Relaxed crystal structures

LiTl2Br3 (Cmcm), relaxed in r2SCAN+rVV10:
{"group": "Cmcm", "cell": {"a": 4.142, "b": 22.71, "c": 7.583}, "sites": [["Li", "4c", 0, 0.1568, 0.25], ["Tl", "4c", 0, 0.3307, 0.25], ["Tl", "4c", 0, 0.5082, 0.25], ["Br", "4c", 0, 0.7177, 0.25], ["Br", "8f", 0, 0.0861, 0.5035]]}

CuIn2Br3 (Cmcm), relaxed in r2SCAN+rVV10:
{"group": "Cmcm", "cell": {"a": 4.118, "b": 21.856, "c": 7.724}, "sites": [["Cu", "4c", 0, 0.147, 0.25], ["In", "4c", 0, 0.3264, 0.25], ["In", "4c", 0, 0.5272, 0.25], ["Br", "4c", 0, 0.71, 0.25], ["Br", "8f", 0, 0.0896, 0.5172]]}

Zr2IBr3 (Pmn21), relaxed in r2SCAN+rVV10:
{"group": "Pmn2_1", "cell": {"a": 3.551, "b": 6.576, "c": 14.138}, "sites": [["Zr", "2a", 0, 0.6468, 0.5], ["Zr", "2a", 0, -0.0289, 0.0065], ["Br", "2a", 0, 0.9153, 0.6466], ["I", "2a", 0, 0.5855, 0.1268], ["Br", "2a", 0, 0.2448, 0.8591], ["Br", "2a", 0, 0.2593, 0.396]]}

Hf2IBr3 (Pmn21), relaxed in r2SCAN+rVV10:
{"group": "Pmn2_1", "cell": {"a": 3.489, "b": 6.495, "c": 14.233}, "sites": [["Hf", "2a", 0, 0.648, 0.5], ["Hf", "2a", 0, -0.0233, 0.0074], ["Br", "2a", 0, 0.9119, 0.6482], ["I", "2a", 0, 0.5896, 0.1246], ["Br", "2a", 0, 0.2477, 0.8586], ["Br", "2a", 0, 0.2582, 0.398]]}

Zr2IBr3 (Pm), relaxed in r2SCAN+rVV10:
{"group": "Pm", "cell": {"a": 6.408, "b": 3.581, "c": 14.303, "beta": 98.22}, "sites": [["Zr", "1a", 0.194, 0, 0.9965], ["Zr", "1b", 0.8057, 0.5, 0.0019], ["Zr", "1a", 0.0751, 0, 0.4846], ["Zr", "1b", 0.5751, 0.5, 0.4843], ["Br", "1a", 0.9601, 0, 0.1415], ["Br", "1b", 0.4565, 0.5, 0.1088], ["Br", "1b", 0.0394, 0.5, 0.8564], ["Br", "1a", 0.543, 0, 0.8893], ["Br", "1a", 0.7028, 0, 0.3571], ["Br", "1b", 0.2045, 0.5, 0.3579], ["I", "1a", 0.7884, 0, 0.625], ["I", "1b", 0.2902, 0.5, 0.6257]]}

Zr2IBr3 (Pm), relaxed in r2SCAN+rVV10:
{"group": "Pm", "cell": {"a": 6.356, "b": 3.581, "c": 14.703, "beta": 98.17}, "sites": [["Zr", "1a", 0.199, 0, 0.997], ["Zr", "1b", 0.8019, 0.5, 0.0029], ["Zr", "1a", 0.0823, 0, 0.5], ["Zr", "1b", 0.5823, 0.5, 0.4995], ["I", "1a", 0.9697, 0, 0.1531], ["Br", "1b", 0.459, 0.5, 0.1074], ["I", "1b", 0.0311, 0.5, 0.8467], ["Br", "1a", 0.5419, 0, 0.8926], ["Br", "1a", 0.7092, 0, 0.3759], ["Br", "1b", 0.211, 0.5, 0.3771], ["Br", "1a", 0.7896, 0, 0.6225], ["Br", "1b", 0.2929, 0.5, 0.6236]]}

Zr2Br3Cl (Pm), relaxed in r2SCAN+rVV10:
{"group": "Pm", "cell": {"a": 6.197, "b": 3.47, "c": 13.966, "beta": 100.05}, "sites": [["Zr", "1a", 0.195, 0, 0.9965], ["Zr", "1b", 0.795, 0.5, 0.0024], ["Zr", "1a", 0.1145, 0, 0.5073], ["Zr", "1b", 0.6176, 0.5, 0.5067], ["Br", "1a", 0.9715, 0, 0.1474], ["Br", "1b", 0.4648, 0.5, 0.1186], ["Br", "1b", 0.0202, 0.5, 0.8505], ["Cl", "1a", 0.531, 0, 0.8954], ["Br", "1a", 0.731, 0, 0.3727], ["Br", "1b", 0.2338, 0.5, 0.375], ["Cl", "1a", 0.8309, 0, 0.6265], ["Br", "1b", 0.3387, 0.5, 0.6417]]}
